Relaxed structures from a DFT study of an adlayer of cod on Al-terminated θ-CuAl2(001)

They can include metastable forms and reference structures, such as a clean host or a free molecule. Learned potentials proposed many of the starting structures, and made any amorphous part.

A slab (Al64C32Cu24H48), relaxed in rev-vdW-DF2 with the first 48 atoms held:
168
Lattice="12.0884 0 0 0 12.0884 0 0 0 27.5" pbc="T T F"
Al 3.979 0.957 6
Al 10.023 0.957 6
Al 0.957 2.065 6
Al 7.001 2.065 6
Al 5.088 3.979 6
Al 11.132 3.979 6
Al 2.065 5.088 6
Al 8.11 5.088 6
Al 3.979 7.001 6
Al 10.023 7.001 6
Al 0.957 8.11 6
Al 7.001 8.11 6
Al 5.088 10.023 6
Al 11.132 10.023 6
Al 2.065 11.132 6
Al 8.11 11.132 6
Cu 0 0 7.218
Cu 6.044 0 7.218
Cu 3.022 3.022 7.218
Cu 9.066 3.022 7.218
Cu 0 6.044 7.218
Cu 6.044 6.044 7.218
Cu 3.022 9.066 7.218
Cu 9.066 9.066 7.218
Al 2.065 0.957 8.435
Al 8.11 0.957 8.435
Al 5.088 2.065 8.435
Al 11.132 2.065 8.435
Al 0.957 3.979 8.435
Al 7.001 3.979 8.435
Al 3.979 5.088 8.435
Al 10.023 5.088 8.435
Al 2.065 7.001 8.435
Al 8.11 7.001 8.435
Al 5.088 8.11 8.435
Al 11.132 8.11 8.435
Al 0.957 10.023 8.435
Al 7.001 10.023 8.435
Al 3.979 11.132 8.435
Al 10.023 11.132 8.435
Cu 0 0 9.653
Cu 6.044 0 9.653
Cu 3.022 3.022 9.653
Cu 9.066 3.022 9.653
Cu 0 6.044 9.653
Cu 6.044 6.044 9.653
Cu 3.022 9.066 9.653
Cu 9.066 9.066 9.653
Al 2.123 11.165 10.74
Al 8.165 11.156 10.74
Al 0.934 2.064 10.791
Al 6.97 2.064 10.804
Al 5.06 3.985 10.805
Al 11.105 3.98 10.794
Al 0.976 8.106 10.805
Al 7.03 8.099 10.812
Al 4.017 0.959 10.879
Al 10.057 0.959 10.875
Al 2.077 5.078 10.899
Al 8.124 5.084 10.896
Al 3.966 6.963 10.863
Al 10.009 6.963 10.872
Al 5.115 10.025 10.851
Al 11.156 10.032 10.851
Cu 12.078 0.011 12.095
Cu 9.05 2.975 12.146
Cu 6.036 6.009 12.129
Cu 12.073 5.999 12.124
Cu 3.118 9.07 12.137
Cu 9.165 9.062 12.134
Cu 6.041 12.074 12.09
Cu 3.013 2.98 12.152
Al 8.209 0.734 12.996
Al 2.163 0.751 13.006
Al 0.764 3.692 13.009
Al 6.838 3.732 13.015
Al 5.282 8.208 13.046
Al 11.339 8.204 13.044
Al 2.053 7.025 13.138
Al 1.11 10.108 13.123
Al 7.164 10.099 13.145
Al 8.052 7.072 13.2
Al 4.318 4.677 13.426
Al 10.335 4.688 13.403
Al 4.921 1.791 13.511
Al 4.181 10.982 13.506
Al 10.232 10.968 13.483
Al 10.907 1.772 13.556
C 2.456 6.388 15.026
C 8.616 6.506 15.07
C 9.641 5.349 15.185
C 3.606 5.371 15.188
H 1.497 5.879 15.25
C 10.792 0.935 15.439
C 4.888 0.966 15.391
H 9.121 7.43 15.414
C 4.575 11.547 15.437
C 10.664 11.487 15.414
H 6.735 5.487 15.483
H 7.063 0.99 15.571
H 2.59 3.473 15.557
H 9.116 4.445 15.56
H 4.473 5.91 15.615
H 1.847 8.407 15.552
H 11.658 11.033 15.605
H 0.85 1.27 15.67
H 5.483 10.978 15.72
H 11.307 6.597 15.799
H 6.706 7.223 15.811
H 3.572 8.091 15.757
H 9.863 1.355 15.871
H 4.037 1.49 15.861
H 11.618 4.866 15.946
C 7.337 6.316 15.904
C 2.569 7.644 15.908
C 6.175 1.383 16.112
H 6.276 2.486 16.088
C 3.288 4.159 16.079
C 10.841 5.639 16.107
H 9.477 9.802 16.098
C 11.998 1.483 16.221
H 4.22 3.586 16.235
H 3.078 10.163 16.191
H 8.659 11.364 16.229
H 2.57 11.85 16.187
H 11.926 2.587 16.272
C 9.636 10.864 16.372
C 3.431 11.187 16.394
H 1.665 4.886 17.326
C 7.555 6.019 17.41
C 2.314 7.474 17.425
C 2.677 4.472 17.468
H 7.974 5.003 17.511
H 1.346 6.957 17.55
C 6.276 0.906 17.584
C 10.557 5.681 17.629
H 6.402 11.898 17.591
H 0.367 11.952 17.588
C 0.08 0.926 17.656
H 10.024 4.752 17.899
H 6.568 6.01 17.899
H 2.183 8.48 17.858
C 9.999 10.885 17.88
C 3.773 11.258 17.907
H 7.191 1.337 18.024
H 2.562 3.517 18.009
C 8.462 7.022 18.046
H 11.002 10.434 17.989
H 0.922 1.456 18.132
C 9.795 6.888 18.103
H 4.681 10.649 18.073
C 3.531 5.424 18.241
H 11.525 5.642 18.157
C 3.396 6.756 18.184
C 5.069 1.296 18.376
H 8.005 7.952 18.405
H 9.3 10.212 18.404
C 9.956 0.149 18.537
C 3.959 0.55 18.478
C 10.921 1.076 18.469
H 10.39 7.71 18.516
H 2.961 10.758 18.461
H 4.118 7.384 18.718
H 5.076 2.292 18.834
H 4.362 4.997 18.812
H 3.108 0.962 19.029
H 10.773 2.034 18.98
H 9.055 0.379 19.115

A slab (Al64C32Cu24H48), relaxed in rev-vdW-DF2 with the first 48 atoms held:
168
Lattice="12.0884 0 0 0 12.0884 0 0 0 27.5" pbc="T T F"
Al 3.979 0.957 6
Al 10.023 0.957 6
Al 0.957 2.065 6
Al 7.001 2.065 6
Al 5.088 3.979 6
Al 11.132 3.979 6
Al 2.065 5.088 6
Al 8.11 5.088 6
Al 3.979 7.001 6
Al 10.023 7.001 6
Al 0.957 8.11 6
Al 7.001 8.11 6
Al 5.088 10.023 6
Al 11.132 10.023 6
Al 2.065 11.132 6
Al 8.11 11.132 6
Cu 0 0 7.218
Cu 6.044 0 7.218
Cu 3.022 3.022 7.218
Cu 9.066 3.022 7.218
Cu 0 6.044 7.218
Cu 6.044 6.044 7.218
Cu 3.022 9.066 7.218
Cu 9.066 9.066 7.218
Al 2.065 0.957 8.435
Al 8.11 0.957 8.435
Al 5.088 2.065 8.435
Al 11.132 2.065 8.435
Al 0.957 3.979 8.435
Al 7.001 3.979 8.435
Al 3.979 5.088 8.435
Al 10.023 5.088 8.435
Al 2.065 7.001 8.435
Al 8.11 7.001 8.435
Al 5.088 8.11 8.435
Al 11.132 8.11 8.435
Al 0.957 10.023 8.435
Al 7.001 10.023 8.435
Al 3.979 11.132 8.435
Al 10.023 11.132 8.435
Cu 0 0 9.653
Cu 6.044 0 9.653
Cu 3.022 3.022 9.653
Cu 9.066 3.022 9.653
Cu 0 6.044 9.653
Cu 6.044 6.044 9.653
Cu 3.022 9.066 9.653
Cu 9.066 9.066 9.653
Al 2.127 11.166 10.737
Al 8.165 11.156 10.741
Al 0.934 2.064 10.794
Al 6.973 2.062 10.804
Al 5.063 3.983 10.804
Al 11.105 3.98 10.795
Al 0.977 8.105 10.806
Al 7.029 8.101 10.813
Al 4.021 0.961 10.879
Al 10.058 0.959 10.874
Al 2.077 5.079 10.894
Al 8.126 5.082 10.895
Al 3.968 6.962 10.864
Al 10.009 6.965 10.871
Al 5.115 10.027 10.853
Al 11.156 10.032 10.851
Cu 12.084 0.007 12.093
Cu 9.053 2.973 12.149
Cu 6.041 6.007 12.128
Cu 12.071 5.999 12.124
Cu 3.12 9.064 12.138
Cu 9.166 9.067 12.136
Cu 6.044 12.078 12.093
Cu 3.014 2.981 12.153
Al 2.173 0.744 13.001
Al 8.218 0.729 13.001
Al 0.772 3.701 13.007
Al 6.838 3.723 13.016
Al 5.287 8.205 13.045
Al 11.339 8.203 13.045
Al 2.055 7.013 13.136
Al 1.111 10.103 13.119
Al 7.166 10.099 13.148
Al 8.067 7.058 13.19
Al 4.324 4.673 13.425
Al 10.342 4.678 13.411
Al 4.912 1.78 13.526
Al 10.922 1.774 13.548
Al 4.192 10.968 13.508
Al 10.247 10.966 13.501
C 2.463 6.375 15.025
C 8.638 6.511 15.064
C 9.653 5.347 15.192
C 3.628 5.377 15.187
H 1.511 5.856 15.255
C 10.846 0.946 15.435
C 4.87 0.964 15.418
H 9.154 7.436 15.391
C 4.59 11.54 15.433
C 10.698 11.5 15.426
H 6.752 5.514 15.504
H 1.842 8.398 15.54
H 0.916 1.233 15.621
H 2.651 3.467 15.594
H 9.12 4.45 15.575
H 4.493 5.934 15.594
H 11.688 11.035 15.613
H 7.009 0.798 15.733
H 3.568 8.088 15.729
H 5.521 11.007 15.7
H 11.338 6.579 15.785
H 6.736 7.258 15.795
H 9.934 1.382 15.887
H 4.01 1.485 15.879
H 6.399 2.446 15.899
C 7.36 6.349 15.905
C 2.57 7.64 15.895
H 11.621 4.846 15.964
C 6.162 1.389 16.137
C 3.344 4.171 16.098
C 10.857 5.635 16.111
H 2.505 11.514 16.058
C 12.079 1.482 16.184
H 12.035 2.587 16.213
H 4.29 3.619 16.245
H 9.508 9.838 16.16
H 8.698 11.405 16.26
H 3.391 10.022 16.393
C 9.674 10.905 16.406
C 3.481 11.118 16.402
H 1.726 4.885 17.357
C 7.581 6.083 17.416
C 2.332 7.484 17.418
C 2.746 4.49 17.491
H 7.987 5.065 17.54
C 0.171 0.951 17.628
C 10.576 5.71 17.632
H 1.374 6.954 17.56
H 0.432 11.969 17.579
C 6.162 1.272 17.684
H 2.189 8.494 17.839
H 3.568 0.588 17.917
H 10.029 4.795 17.922
H 6.596 6.098 17.909
C 10.05 10.963 17.909
C 3.694 11.582 17.868
H 2.651 3.542 18.049
C 8.503 7.09 18.027
H 11.048 10.501 18.023
H 1.03 1.47 18.086
H 5.295 1.844 18.063
H 7.063 1.79 18.056
C 9.833 6.939 18.083
C 3.594 5.465 18.243
H 11.545 5.667 18.159
C 3.435 6.794 18.171
C 6.142 11.961 18.238
C 11.023 1.146 18.446
H 8.059 8.035 18.363
C 5.049 11.194 18.368
C 10.035 0.244 18.533
H 10.442 7.762 18.474
H 9.347 10.313 18.457
H 2.901 11.141 18.496
H 7.104 11.549 18.559
H 4.154 7.44 18.688
H 4.439 5.058 18.809
H 5.16 10.184 18.78
H 10.896 2.119 18.935
H 9.14 0.512 19.104

A slab (Al64C32Cu24H48), relaxed in rev-vdW-DF2 with the first 48 atoms held:
168
Lattice="12.0884 0 0 0 12.0884 0 0 0 27.5" pbc="T T F"
Al 3.979 0.957 6
Al 10.023 0.957 6
Al 0.957 2.065 6
Al 7.001 2.065 6
Al 5.088 3.979 6
Al 11.132 3.979 6
Al 2.065 5.088 6
Al 8.11 5.088 6
Al 3.979 7.001 6
Al 10.023 7.001 6
Al 0.957 8.11 6
Al 7.001 8.11 6
Al 5.088 10.023 6
Al 11.132 10.023 6
Al 2.065 11.132 6
Al 8.11 11.132 6
Cu 0 0 7.218
Cu 6.044 0 7.218
Cu 3.022 3.022 7.218
Cu 9.066 3.022 7.218
Cu 0 6.044 7.218
Cu 6.044 6.044 7.218
Cu 3.022 9.066 7.218
Cu 9.066 9.066 7.218
Al 2.065 0.957 8.435
Al 8.11 0.957 8.435
Al 5.088 2.065 8.435
Al 11.132 2.065 8.435
Al 0.957 3.979 8.435
Al 7.001 3.979 8.435
Al 3.979 5.088 8.435
Al 10.023 5.088 8.435
Al 2.065 7.001 8.435
Al 8.11 7.001 8.435
Al 5.088 8.11 8.435
Al 11.132 8.11 8.435
Al 0.957 10.023 8.435
Al 7.001 10.023 8.435
Al 3.979 11.132 8.435
Al 10.023 11.132 8.435
Cu 0 0 9.653
Cu 6.044 0 9.653
Cu 3.022 3.022 9.653
Cu 9.066 3.022 9.653
Cu 0 6.044 9.653
Cu 6.044 6.044 9.653
Cu 3.022 9.066 9.653
Cu 9.066 9.066 9.653
Al 5.147 3.943 10.739
Al 11.192 3.95 10.737
Al 3.956 0.956 10.798
Al 9.992 0.958 10.804
Al 8.139 5.082 10.848
Al 4.004 7.008 10.806
Al 10.054 7.01 10.806
Al 2.039 11.129 10.795
Al 8.084 11.126 10.798
Al 0.997 2.058 10.878
Al 7.041 2.062 10.878
Al 2.096 5.079 10.851
Al 0.944 8.146 10.876
Al 6.986 8.148 10.871
Al 5.1 10.031 10.908
Al 11.149 10.023 10.902
Cu 12.073 0.044 12.146
Cu 3.018 3.01 12.097
Cu 9.066 3.035 12.088
Cu 0.106 6.045 12.133
Cu 6.145 6.036 12.134
Cu 3.015 9.106 12.126
Cu 9.065 9.095 12.126
Cu 6.028 0.046 12.155
Al 5.195 2.277 13.01
Al 11.235 2.282 12.995
Al 2.272 6.904 13.048
Al 8.306 6.892 13.033
Al 3.776 11.408 13.02
Al 9.848 11.373 13.009
Al 4.14 5.002 13.126
Al 10.195 5.003 13.142
Al 5.035 8.04 13.18
Al 11.041 7.981 13.232
Al 1.242 10.381 13.383
Al 7.312 10.412 13.395
Al 7.947 1.228 13.509
Al 1.162 4.129 13.475
Al 7.21 4.125 13.518
Al 1.842 1.241 13.57
C 11.575 8.577 15.102
C 5.52 8.662 15.051
C 0.502 9.746 15.155
C 6.656 9.699 15.171
C 7.971 2.062 15.389
C 1.624 3.635 15.403
C 7.638 3.564 15.444
H 4.577 9.157 15.353
H 10.153 2.045 15.488
C 1.764 2.099 15.451
H 6.565 6.815 15.504
H 12.068 7.662 15.491
H 9.8 9.748 15.524
H 12.034 10.653 15.468
H 3.918 1.778 15.62
H 2.619 4.096 15.568
H 9.55 8.006 15.643
H 7.561 9.188 15.553
H 8.54 4.147 15.716
H 5.426 11.406 15.723
H 4.825 6.758 15.82
H 2.297 8.689 15.796
H 7.143 1.533 15.892
H 0.851 1.678 15.914
C 5.72 7.407 15.91
C 10.27 8.813 15.889
H 7.157 11.65 15.954
H 9.39 0.556 16.057
C 9.286 1.659 16.068
H 0.427 5.316 16.071
C 1.668 9.537 16.133
H 2.328 10.425 16.113
C 6.351 10.906 16.078
C 2.997 1.58 16.209
H 5.669 3.19 16.249
H 6.107 4.894 16.241
H 2.933 0.479 16.298
H 11.732 3.745 16.276
C 6.508 3.886 16.432
C 0.615 4.265 16.373
C 6.003 7.657 17.412
C 10.357 8.876 17.433
C 9.445 2.159 17.527
H 3.492 3.247 17.506
H 9.545 3.258 17.516
H 7 8.12 17.509
C 3.218 2.184 17.619
C 1.25 9.264 17.603
C 6.237 10.659 17.602
H 0.829 8.247 17.665
H 10.871 7.965 17.788
H 9.327 8.819 17.826
H 10.389 1.754 17.929
C 6.9 3.83 17.933
C 1.027 4.298 17.868
H 2.026 4.768 17.929
H 6.053 6.682 17.924
H 7.17 10.169 17.936
C 4.959 8.531 18.026
C 11.02 10.108 17.984
H 4.086 1.678 18.076
H 7.79 4.472 18.07
C 5.043 9.867 18.059
C 0.258 10.268 18.096
H 6.219 11.647 18.089
H 2.157 9.274 18.227
H 10.36 10.924 18.3
C 8.283 1.749 18.374
H 0.335 4.974 18.397
H 4.046 8.039 18.38
C 2.009 2.051 18.488
C 7.154 2.461 18.506
H 6.088 4.302 18.511
H 4.196 10.442 18.45
H 0.649 11.213 18.488
C 1.032 2.966 18.567
H 8.337 0.76 18.843
H 1.896 1.112 19.041
H 6.337 2.027 19.094
H 0.16 2.741 19.189

A slab (Al64C40Cu24H60), relaxed in rev-vdW-DF2 with the first 48 atoms held:
188
Lattice="12.0884 0 0 0 12.0884 0 0 0 27.5" pbc="T T F"
Al 3.979 0.957 6
Al 10.023 0.957 6
Al 0.957 2.065 6
Al 7.001 2.065 6
Al 5.088 3.979 6
Al 11.132 3.979 6
Al 2.065 5.088 6
Al 8.11 5.088 6
Al 3.979 7.001 6
Al 10.023 7.001 6
Al 0.957 8.11 6
Al 7.001 8.11 6
Al 5.088 10.023 6
Al 11.132 10.023 6
Al 2.065 11.132 6
Al 8.11 11.132 6
Cu 0 0 7.218
Cu 6.044 0 7.218
Cu 3.022 3.022 7.218
Cu 9.066 3.022 7.218
Cu 0 6.044 7.218
Cu 6.044 6.044 7.218
Cu 3.022 9.066 7.218
Cu 9.066 9.066 7.218
Al 2.065 0.957 8.435
Al 8.11 0.957 8.435
Al 5.088 2.065 8.435
Al 11.132 2.065 8.435
Al 0.957 3.979 8.435
Al 7.001 3.979 8.435
Al 3.979 5.088 8.435
Al 10.023 5.088 8.435
Al 2.065 7.001 8.435
Al 8.11 7.001 8.435
Al 5.088 8.11 8.435
Al 11.132 8.11 8.435
Al 0.957 10.023 8.435
Al 7.001 10.023 8.435
Al 3.979 11.132 8.435
Al 10.023 11.132 8.435
Cu 0 0 9.653
Cu 6.044 0 9.653
Cu 3.022 3.022 9.653
Cu 9.066 3.022 9.653
Cu 0 6.044 9.653
Cu 6.044 6.044 9.653
Cu 3.022 9.066 9.653
Cu 9.066 9.066 9.653
Al 11.19 3.897 10.733
Al 2.092 11.186 10.716
Al 9.994 0.923 10.811
Al 4.012 1.017 10.834
Al 6.955 2.074 10.767
Al 2.123 5.086 10.767
Al 9.95 6.89 10.759
Al 4.01 7.023 10.782
Al 0.958 8.136 10.789
Al 8.087 11.111 10.792
Al 0.988 1.984 10.902
Al 5.043 3.997 10.886
Al 8.086 5.028 10.896
Al 6.964 8.123 10.914
Al 11.081 10.068 10.879
Al 5.076 10.033 10.97
Cu 9.057 2.95 12.105
Cu 0.067 5.998 12.078
Cu 9.055 9.015 12.102
Cu 2.987 9.106 12.115
Cu 5.932 0.04 12.199
Cu 11.995 0.01 12.158
Cu 3.034 2.993 12.168
Cu 6.048 6.031 12.167
Al 11.206 8.082 12.842
Al 8.174 0.761 13.019
Al 6.861 3.716 13
Al 0.887 3.796 12.994
Al 2.278 6.748 12.953
Al 0.92 10.038 13.031
Al 3.529 11.513 13.047
Al 8.246 6.862 13.101
Al 7.106 10.109 13.225
Al 10.434 4.668 13.252
Al 4.786 7.819 13.355
Al 10.843 1.851 13.469
Al 10.048 10.922 13.463
Al 4.857 1.968 13.64
Al 4.183 4.855 13.565
Al 1.482 1.128 13.865
C 11.919 9.058 14.695
H 11.285 8.12 14.759
C 8.886 6.308 14.986
H 1.824 8.2 14.954
H 4.334 9.595 15.049
C 9.936 5.19 15.091
C 5.125 8.818 15.097
C 6.467 9.574 15.099
C 10.961 10.173 15.14
H 7.004 5.294 15.288
H 9.352 7.244 15.344
C 11.104 1.824 15.492
C 4.34 4.165 15.494
H 9.437 4.272 15.458
H 7.283 8.92 15.459
H 11.573 11.026 15.452
H 7.37 11.498 15.545
C 4.618 2.653 15.579
C 1.046 8.672 15.589
H 5.609 11.491 15.583
H 9.483 0.372 15.698
C 0.406 1.222 15.715
H 11.19 2.898 15.729
H 12.004 4.878 15.697
H 1.81 10.71 15.667
H 2.196 4.313 15.827
C 7.639 6.033 15.817
H 11.462 6.538 15.814
H 0.337 0.141 15.903
H 3.712 2.125 15.918
H 5.238 4.683 15.87
H 7.041 6.951 15.878
C 6.497 10.902 15.884
C 11.135 5.5 15.993
H 5.127 6.823 16.016
H 9.321 9.036 16
H 9.054 2.017 16.115
C 9.865 1.268 16.22
H 3.083 5.774 16.219
H 6.134 1.272 16.298
H 6.641 2.953 16.299
C 3.134 4.675 16.293
H 3.683 7.758 16.302
C 4.783 7.842 16.252
H 0.772 7.891 16.318
C 1.698 9.829 16.338
C 10.059 9.797 16.313
C 5.782 2.291 16.513
H 2.74 9.557 16.569
H 9.466 10.672 16.615
H 1.239 2.921 16.716
H 2.253 1.474 16.784
C 1.211 1.833 16.86
H 8.311 4.47 17.158
C 7.867 5.479 17.238
H 11.134 8.216 17.295
C 6.571 10.861 17.43
C 10.927 5.266 17.506
C 10.791 9.227 17.549
H 10.545 4.24 17.613
H 6.41 8.264 17.617
C 1.065 10.258 17.624
C 10.009 0.882 17.71
H 6.872 5.343 17.684
C 5.313 8.169 17.666
H 7.315 10.101 17.726
H 10.752 0.072 17.776
H 2.927 3.184 17.84
C 3.102 4.265 17.789
H 6.973 11.829 17.771
H 9.046 0.459 18.047
C 5.457 2.341 18.035
H 11.921 5.26 17.986
C 8.71 6.322 18.139
C 11.929 10.026 18.125
C 5.258 10.617 18.112
H 4.51 1.79 18.187
C 4.707 9.405 18.243
H 1.74 10.861 18.243
C 0.773 1.537 18.324
H 2.228 4.752 18.259
C 10.041 6.221 18.255
H 5.099 7.302 18.31
H 10.037 9.079 18.338
H 0.564 0.464 18.405
H 4.731 11.493 18.506
H 6.235 1.765 18.564
C 10.414 2.01 18.599
C 4.338 4.554 18.574
C 5.368 3.701 18.675
H 3.74 9.301 18.749
C 11.693 2.317 18.849
H 8.19 7.068 18.751
H 1.645 1.734 18.971
H 9.618 2.641 19.012
H 10.54 6.872 18.978
H 4.398 5.511 19.102
H 11.731 10.466 19.11
H 6.227 3.999 19.285
H 11.917 3.196 19.462

A slab (Al64C40Cu24H60), relaxed in rev-vdW-DF2 with the first 48 atoms held:
188
Lattice="12.0884 0 0 0 12.0884 0 0 0 27.5" pbc="T T F"
Al 3.979 0.957 6
Al 10.023 0.957 6
Al 0.957 2.065 6
Al 7.001 2.065 6
Al 5.088 3.979 6
Al 11.132 3.979 6
Al 2.065 5.088 6
Al 8.11 5.088 6
Al 3.979 7.001 6
Al 10.023 7.001 6
Al 0.957 8.11 6
Al 7.001 8.11 6
Al 5.088 10.023 6
Al 11.132 10.023 6
Al 2.065 11.132 6
Al 8.11 11.132 6
Cu 0 0 7.218
Cu 6.044 0 7.218
Cu 3.022 3.022 7.218
Cu 9.066 3.022 7.218
Cu 0 6.044 7.218
Cu 6.044 6.044 7.218
Cu 3.022 9.066 7.218
Cu 9.066 9.066 7.218
Al 2.065 0.957 8.435
Al 8.11 0.957 8.435
Al 5.088 2.065 8.435
Al 11.132 2.065 8.435
Al 0.957 3.979 8.435
Al 7.001 3.979 8.435
Al 3.979 5.088 8.435
Al 10.023 5.088 8.435
Al 2.065 7.001 8.435
Al 8.11 7.001 8.435
Al 5.088 8.11 8.435
Al 11.132 8.11 8.435
Al 0.957 10.023 8.435
Al 7.001 10.023 8.435
Al 3.979 11.132 8.435
Al 10.023 11.132 8.435
Cu 0 0 9.653
Cu 6.044 0 9.653
Cu 3.022 3.022 9.653
Cu 9.066 3.022 9.653
Cu 0 6.044 9.653
Cu 6.044 6.044 9.653
Cu 3.022 9.066 9.653
Cu 9.066 9.066 9.653
Al 0.91 2.096 10.744
Al 10.002 0.941 10.811
Al 6.967 2.086 10.754
Al 11.141 3.99 10.771
Al 2.132 5.126 10.772
Al 4.034 7.028 10.825
Al 10.022 6.979 10.848
Al 5.122 9.975 10.842
Al 11.139 10.003 10.826
Al 2.062 11.116 10.808
Al 8.069 11.127 10.822
Al 3.988 0.966 10.851
Al 5.079 3.988 10.878
Al 8.134 5.084 10.871
Al 0.95 8.134 10.872
Al 6.991 8.075 10.896
Cu 3.062 3.03 12.089
Cu 9.128 3.004 12.112
Cu 0.021 6.072 12.125
Cu 3.04 9.043 12.118
Cu 9.017 9.038 12.099
Cu 12.055 12.052 12.132
Cu 6.008 0.005 12.15
Cu 6.083 6.019 12.192
Al 2.051 0.99 13.002
Al 6.905 3.734 12.987
Al 0.954 3.826 12.986
Al 2.217 6.781 12.997
Al 3.929 11.212 13.034
Al 9.82 11.245 12.971
Al 8.325 6.803 13.125
Al 11.162 8.265 13.058
Al 8.003 1.048 13.15
Al 6.957 9.941 13.155
Al 11.095 1.905 13.336
Al 10.515 4.624 13.347
Al 1.364 10.389 13.421
Al 4.146 4.854 13.49
Al 4.708 7.674 13.474
Al 4.915 1.95 13.55
C 8.947 6.214 15.049
C 11.494 8.89 14.973
C 6.442 9.421 15.097
C 9.972 5.075 15.188
C 5.104 8.663 15.21
H 4.309 9.437 15.178
C 0.685 9.728 15.2
H 9.338 9.133 15.285
C 4.163 4.08 15.387
H 9.394 7.155 15.413
H 11.667 7.886 15.398
H 2.203 8.205 15.404
H 7.281 8.777 15.426
H 5.728 11.433 15.43
H 11.187 0.1 15.471
H 1.486 0.952 15.469
C 4.48 2.573 15.476
H 1.99 4.121 15.5
H 9.402 4.18 15.499
H 7.261 4.95 15.518
H 10.268 10.583 15.549
H 7.479 11.268 15.49
H 6.904 6.666 15.568
C 11.41 1.154 15.669
C 10.291 9.488 15.714
H 0.398 10.641 15.749
H 3.571 2.009 15.761
C 7.672 5.929 15.839
H 11.803 6.089 15.76
C 6.537 10.782 15.817
H 4.999 4.625 15.863
H 2.763 5.612 16.024
C 1.736 8.996 16.026
H 8.676 0.62 16.124
C 0.727 1.414 16.13
H 11.814 4.381 16.062
C 2.861 4.512 16.069
C 11.161 5.27 16.128
C 10.411 1.913 16.198
H 0.937 2.491 16.184
H 5.965 1.233 16.321
H 6.46 2.921 16.267
H 5.275 6.752 16.285
H 2.548 9.691 16.3
H 3.734 7.534 16.414
C 4.814 7.741 16.417
C 5.598 2.26 16.477
H 10.654 2.93 16.499
C 9.186 1.322 16.804
H 0.513 7.497 17.015
H 8.471 2.099 17.108
C 10.218 9.194 17.235
H 10.1 8.104 17.319
C 1.197 8.307 17.306
C 7.806 5.935 17.383
C 6.505 10.852 17.362
H 0.57 11.782 17.441
C 0.842 0.757 17.54
C 2.707 4.055 17.542
H 2.626 2.957 17.562
C 10.84 5.53 17.628
H 9.266 9.612 17.601
H 10.219 11.716 17.608
H 10.485 6.562 17.742
H 8.314 6.871 17.677
H 6.918 11.83 17.658
H 1.903 0.775 17.843
H 6.788 5.99 17.798
H 2.042 7.821 17.823
C 5.203 8.227 17.834
H 7.193 10.091 17.768
H 1.761 4.459 17.942
H 6.299 8.314 17.888
C 9.746 0.524 18.026
C 5.215 2.376 17.979
C 8.491 4.756 18.015
C 5.139 10.706 17.962
H 4.311 1.76 18.136
C 9.812 4.6 18.181
H 11.778 5.462 18.205
C 0.503 9.242 18.242
C 4.563 9.523 18.204
C 11.311 9.639 18.18
H 4.597 11.627 18.196
H 7.832 3.972 18.405
C 3.864 4.481 18.386
C 4.984 3.758 18.535
H 4.915 7.437 18.549
C 0.005 1.402 18.618
H 6.015 1.894 18.57
H 3.558 9.494 18.637
H 8.918 0.193 18.674
H 10.174 3.704 18.688
C 10.769 1.29 18.838
H 3.809 5.471 18.851
H 1.117 9.68 19.038
H 10.993 10.338 18.96
H 5.792 4.184 19.137
H 0.557 2.049 19.309
H 10.368 1.838 19.697
